Relaxed surfaces of Zn6ZrHf5 (Cmmm)

Miller indices refer to the conventional cell with roughly a = 4.7 Å, b = 14.0 Å, c = 6.6 Å. A slab's termination, or an adsorbate's site, needn't be the most stable one. Unless it was free, the lattice is the bulk crystal's, which may come from another functional.

A (001) slab (10 Hf, 12 Zn and 2 Zr atoms), relaxed in RPBE with the first 15 atoms held:
24
Lattice="4.7162 0 0 -2.3581 7.071 0 0 0 26.7234" pbc="T T F"
Zn 0 0 6.185
Zn 2.358 2.375 6.214
Zn 0 4.696 6.214
Hf 2.358 0 7.834
Hf 0 2.338 7.851
Hf 2.358 4.733 7.851
Zn 0 0 9.591
Zn 2.358 2.371 9.579
Zn 0 4.7 9.579
Zr 2.358 0 11.271
Hf 0 2.365 11.271
Hf 2.358 4.706 11.271
Zn 0 0 12.952
Zn 2.358 2.371 12.964
Zn 0 4.7 12.964
Hf 2.358 0 14.623
Hf 0 2.352 14.612
Hf 2.358 4.719 14.612
Zn 0 0 16.321
Zn 2.358 2.341 16.31
Zn 0 4.73 16.31
Hf 0 2.36 17.888
Hf 2.358 4.711 17.888
Zr 2.358 0 18.007

A (001) slab with Cl added as an adsorbate (1 Cl, 20 Hf, 24 Zn and 4 Zr atoms), relaxed in RPBE with the first 30 atoms held:
49
Lattice="2.3581 7.071 0 -9.4324 0 0 0 0 26.7234" pbc="T T F"
Zn -4.716 0 6.185
Zn 0 0 6.185
Zn -7.074 2.375 6.214
Zn -2.358 2.375 6.214
Zn -4.716 4.696 6.214
Zn 0 4.696 6.214
Hf -7.074 0 7.834
Hf -2.358 0 7.834
Hf -4.716 2.338 7.851
Hf 0 2.338 7.851
Hf -7.074 4.733 7.851
Hf -2.358 4.733 7.851
Zn -4.716 0 9.591
Zn 0 0 9.591
Zn -7.074 2.371 9.579
Zn -2.358 2.371 9.579
Zn -4.716 4.7 9.579
Zn 0 4.7 9.579
Zr -7.074 0 11.271
Zr -2.358 0 11.271
Hf -4.716 2.365 11.271
Hf 0 2.365 11.271
Hf -7.074 4.706 11.271
Hf -2.358 4.706 11.271
Zn -4.716 0 12.952
Zn 0 0 12.952
Zn -7.074 2.371 12.964
Zn -2.358 2.371 12.964
Zn -4.716 4.7 12.964
Zn 0 4.7 12.964
Hf -7.057 0.01 14.644
Hf -0.007 2.348 14.617
Hf -4.711 2.355 14.609
Hf -7.083 4.723 14.591
Hf -2.368 4.71 14.631
Hf 0.003 7.068 14.611
Zn -4.641 0.011 16.335
Zn -2.384 2.275 16.319
Zn -7.059 2.408 16.295
Zn -4.799 4.729 16.313
Zn 0.017 4.763 16.331
Zn -7.077 7.022 16.34
Hf -0.008 2.365 17.814
Hf -2.406 4.697 17.839
Hf -4.726 2.365 17.874
Zr -7.047 0.036 17.959
Hf -7.135 4.732 18.033
Zr 0.087 7.018 18.124
Cl 1.319 5.8 20.126

A (001) slab with Cl added as an adsorbate (1 Cl, 20 Hf, 24 Zn and 4 Zr atoms), relaxed in RPBE with the first 30 atoms held:
49
Lattice="2.3581 7.071 0 -9.4324 0 0 0 0 26.7234" pbc="T T F"
Zn -4.716 0 6.185
Zn 0 0 6.185
Zn -7.074 2.375 6.214
Zn -2.358 2.375 6.214
Zn -4.716 4.696 6.214
Zn 0 4.696 6.214
Hf -7.074 0 7.834
Hf -2.358 0 7.834
Hf -4.716 2.338 7.851
Hf 0 2.338 7.851
Hf -7.074 4.733 7.851
Hf -2.358 4.733 7.851
Zn -4.716 0 9.591
Zn 0 0 9.591
Zn -7.074 2.371 9.579
Zn -2.358 2.371 9.579
Zn -4.716 4.7 9.579
Zn 0 4.7 9.579
Zr -7.074 0 11.271
Zr -2.358 0 11.271
Hf -4.716 2.365 11.271
Hf 0 2.365 11.271
Hf -7.074 4.706 11.271
Hf -2.358 4.706 11.271
Zn -4.716 0 12.952
Zn 0 0 12.952
Zn -7.074 2.371 12.964
Zn -2.358 2.371 12.964
Zn -4.716 4.7 12.964
Zn 0 4.7 12.964
Hf -7.074 0 14.62
Hf -2.358 0 14.629
Hf -4.728 2.339 14.629
Hf -0.004 2.361 14.596
Hf -7.063 4.732 14.629
Hf -2.354 4.71 14.596
Zn 0.004 0.083 16.319
Zn -7.153 2.341 16.305
Zn -2.338 2.361 16.334
Zn -4.637 4.73 16.305
Zn -0.02 4.71 16.334
Zn -2.362 6.988 16.319
Hf -4.763 2.326 17.835
Hf -7.027 4.745 17.835
Zr -7.074 0 17.954
Zr -2.358 0 17.963
Hf -0.049 2.44 18.023
Hf -2.309 4.631 18.023
Cl -1.179 3.536 20.074

A (001) slab with Cl added as an adsorbate (1 Cl, 20 Hf, 24 Zn and 4 Zr atoms), relaxed in RPBE with the first 30 atoms held:
49
Lattice="2.3581 7.071 0 -9.4324 0 0 0 0 26.7234" pbc="T T F"
Zn -4.716 0 6.185
Zn 0 0 6.185
Zn -7.074 2.375 6.214
Zn -2.358 2.375 6.214
Zn -4.716 4.696 6.214
Zn 0 4.696 6.214
Hf -7.074 0 7.834
Hf -2.358 0 7.834
Hf -4.716 2.338 7.851
Hf 0 2.338 7.851
Hf -7.074 4.733 7.851
Hf -2.358 4.733 7.851
Zn -4.716 0 9.591
Zn 0 0 9.591
Zn -7.074 2.371 9.579
Zn -2.358 2.371 9.579
Zn -4.716 4.7 9.579
Zn 0 4.7 9.579
Zr -7.074 0 11.271
Zr -2.358 0 11.271
Hf -4.716 2.365 11.271
Hf 0 2.365 11.271
Hf -7.074 4.706 11.271
Hf -2.358 4.706 11.271
Zn -4.716 0 12.952
Zn 0 0 12.952
Zn -7.074 2.371 12.964
Zn -2.358 2.371 12.964
Zn -4.716 4.7 12.964
Zn 0 4.7 12.964
Hf -7.041 0.02 14.622
Hf -4.706 2.354 14.632
Hf -0.011 2.358 14.597
Hf -7.064 4.713 14.597
Hf -2.368 4.717 14.632
Hf -0.033 7.051 14.622
Zn 0 0 16.22
Zn -2.341 2.308 16.323
Zn -7.096 2.374 16.314
Zn 0.021 4.697 16.314
Zn -4.733 4.763 16.323
Zn -4.716 0 16.394
Hf 0.018 2.292 17.925
Hf -4.742 2.403 17.864
Hf -2.332 4.668 17.864
Hf -7.092 4.779 17.925
Zr -7.173 0.011 18.024
Zr 0.099 7.06 18.024
Cl 0 0 19.711

A (001) slab with Cl added as an adsorbate (1 Cl, 20 Hf, 24 Zn and 4 Zr atoms), relaxed in RPBE with the first 30 atoms held:
49
Lattice="2.3581 7.071 0 -9.4324 0 0 0 0 26.7234" pbc="T T F"
Zn -4.716 0 6.185
Zn 0 0 6.185
Zn -7.074 2.375 6.214
Zn -2.358 2.375 6.214
Zn -4.716 4.696 6.214
Zn 0 4.696 6.214
Hf -7.074 0 7.834
Hf -2.358 0 7.834
Hf -4.716 2.338 7.851
Hf 0 2.338 7.851
Hf -7.074 4.733 7.851
Hf -2.358 4.733 7.851
Zn -4.716 0 9.591
Zn 0 0 9.591
Zn -7.074 2.371 9.579
Zn -2.358 2.371 9.579
Zn -4.716 4.7 9.579
Zn 0 4.7 9.579
Zr -7.074 0 11.271
Zr -2.358 0 11.271
Hf -4.716 2.365 11.271
Hf 0 2.365 11.271
Hf -7.074 4.706 11.271
Hf -2.358 4.706 11.271
Zn -4.716 0 12.952
Zn 0 0 12.952
Zn -7.074 2.371 12.964
Zn -2.358 2.371 12.964
Zn -4.716 4.7 12.964
Zn 0 4.7 12.964
Hf -7.074 0 14.614
Hf -2.358 0 14.628
Hf -4.732 2.349 14.627
Hf 0.026 2.347 14.603
Hf -7.058 4.722 14.627
Hf -2.384 4.724 14.603
Zn -2.336 2.341 16.247
Zn -0.022 4.73 16.247
Zn -9.387 0.023 16.359
Zn -7.072 2.287 16.363
Zn -4.719 4.784 16.363
Zn -2.404 7.048 16.359
Hf -4.648 2.367 17.859
Hf -0.038 2.42 17.885
Hf -7.142 4.704 17.859
Hf -2.32 4.651 17.885
Zr -2.358 0 17.984
Zr -7.074 0 18.207
Cl -7.074 0 20.601

A (001) slab with OH added as an adsorbate (1 H, 20 Hf, 1 O, 24 Zn and 4 Zr atoms), relaxed in RPBE with the first 30 atoms held:
50
Lattice="2.3581 7.071 0 -9.4324 0 0 0 0 26.7234" pbc="T T F"
Zn -4.716 0 6.185
Zn 0 0 6.185
Zn -7.074 2.375 6.214
Zn -2.358 2.375 6.214
Zn -4.716 4.696 6.214
Zn 0 4.696 6.214
Hf -7.074 0 7.834
Hf -2.358 0 7.834
Hf -4.716 2.338 7.851
Hf 0 2.338 7.851
Hf -7.074 4.733 7.851
Hf -2.358 4.733 7.851
Zn -4.716 0 9.591
Zn 0 0 9.591
Zn -7.074 2.371 9.579
Zn -2.358 2.371 9.579
Zn -4.716 4.7 9.579
Zn 0 4.7 9.579
Zr -7.074 0 11.271
Zr -2.358 0 11.271
Hf -4.716 2.365 11.271
Hf 0 2.365 11.271
Hf -7.074 4.706 11.271
Hf -2.358 4.706 11.271
Zn -4.716 0 12.952
Zn 0 0 12.952
Zn -7.074 2.371 12.964
Zn -2.358 2.371 12.964
Zn -4.716 4.7 12.964
Zn 0 4.7 12.964
Hf -7.079 0.003 14.603
Hf 0.001 2.345 14.583
Hf -4.699 2.367 14.635
Hf -7.062 4.731 14.612
Hf -2.366 4.713 14.616
Hf -0.013 7.06 14.649
Zn -7.099 2.317 16.299
Zn -2.256 2.346 16.346
Zn -0.018 4.647 16.287
Zn -4.676 4.822 16.344
Zn -2.436 7.057 16.32
Zn 0.017 0.062 16.359
Hf -4.688 2.374 17.826
Hf -7.075 4.705 17.796
Hf -2.327 4.724 17.897
Zr -0.051 7.014 17.947
Zr -7.127 0.111 18.141
Hf 0.109 2.336 18.078
O -8.352 1.25 19.646
H -7.882 1.765 20.327

A (001) slab with OH added as an adsorbate (1 H, 20 Hf, 1 O, 24 Zn and 4 Zr atoms), relaxed in RPBE with the first 30 atoms held:
50
Lattice="2.3581 7.071 0 -9.4324 0 0 0 0 26.7234" pbc="T T F"
Zn -4.716 0 6.185
Zn 0 0 6.185
Zn -7.074 2.375 6.214
Zn -2.358 2.375 6.214
Zn -4.716 4.696 6.214
Zn 0 4.696 6.214
Hf -7.074 0 7.834
Hf -2.358 0 7.834
Hf -4.716 2.338 7.851
Hf 0 2.338 7.851
Hf -7.074 4.733 7.851
Hf -2.358 4.733 7.851
Zn -4.716 0 9.591
Zn 0 0 9.591
Zn -7.074 2.371 9.579
Zn -2.358 2.371 9.579
Zn -4.716 4.7 9.579
Zn 0 4.7 9.579
Zr -7.074 0 11.271
Zr -2.358 0 11.271
Hf -4.716 2.365 11.271
Hf 0 2.365 11.271
Hf -7.074 4.706 11.271
Hf -2.358 4.706 11.271
Zn -4.716 0 12.952
Zn 0 0 12.952
Zn -7.074 2.371 12.964
Zn -2.358 2.371 12.964
Zn -4.716 4.7 12.964
Zn 0 4.7 12.964
Hf -2.353 0.005 14.63
Hf -4.726 2.342 14.633
Hf -0.006 2.353 14.588
Hf -7.055 4.738 14.63
Hf -2.36 4.712 14.589
Hf -4.72 7.065 14.622
Zn -7.158 2.337 16.291
Zn -4.619 4.743 16.344
Zn -0.027 4.693 16.297
Zn -2.375 6.985 16.309
Zn 0.03 0.103 16.35
Zn -2.329 2.379 16.352
Hf -4.78 2.321 17.831
Hf -7.046 4.73 17.82
Zr -0.015 7.049 17.912
Zr -7.044 0.035 17.988
Hf -0.029 2.482 18.068
Hf -2.266 4.64 18.071
O -1.208 3.491 19.593
H -0.709 3.996 20.261

A (001) slab with OH added as an adsorbate (1 H, 20 Hf, 1 O, 24 Zn and 4 Zr atoms), relaxed in RPBE with the first 30 atoms held:
50
Lattice="2.3581 7.071 0 -9.4324 0 0 0 0 26.7234" pbc="T T F"
Zn -4.716 0 6.185
Zn 0 0 6.185
Zn -7.074 2.375 6.214
Zn -2.358 2.375 6.214
Zn -4.716 4.696 6.214
Zn 0 4.696 6.214
Hf -7.074 0 7.834
Hf -2.358 0 7.834
Hf -4.716 2.338 7.851
Hf 0 2.338 7.851
Hf -7.074 4.733 7.851
Hf -2.358 4.733 7.851
Zn -4.716 0 9.591
Zn 0 0 9.591
Zn -7.074 2.371 9.579
Zn -2.358 2.371 9.579
Zn -4.716 4.7 9.579
Zn 0 4.7 9.579
Zr -7.074 0 11.271
Zr -2.358 0 11.271
Hf -4.716 2.365 11.271
Hf 0 2.365 11.271
Hf -7.074 4.706 11.271
Hf -2.358 4.706 11.271
Zn -4.716 0 12.952
Zn 0 0 12.952
Zn -7.074 2.371 12.964
Zn -2.358 2.371 12.964
Zn -4.716 4.7 12.964
Zn 0 4.7 12.964
Hf -2.371 0.003 14.645
Hf -4.701 2.346 14.63
Hf -0.025 2.356 14.603
Hf -7.074 4.719 14.615
Hf -2.359 4.721 14.588
Hf -4.692 7.067 14.617
Zn -7.099 2.355 16.235
Zn -4.647 4.747 16.349
Zn -7.052 7.063 16.252
Zn -2.359 2.418 16.368
Zn -0.074 4.707 16.352
Zn -2.351 6.987 16.384
Hf -4.802 2.357 17.846
Hf 0.058 2.303 17.87
Hf -7.078 4.717 17.864
Zr -2.288 0.013 17.95
Zr -7.112 0.054 17.964
Hf -2.362 4.691 18.204
O -2.381 4.832 20.125
H -2.408 4.75 21.083
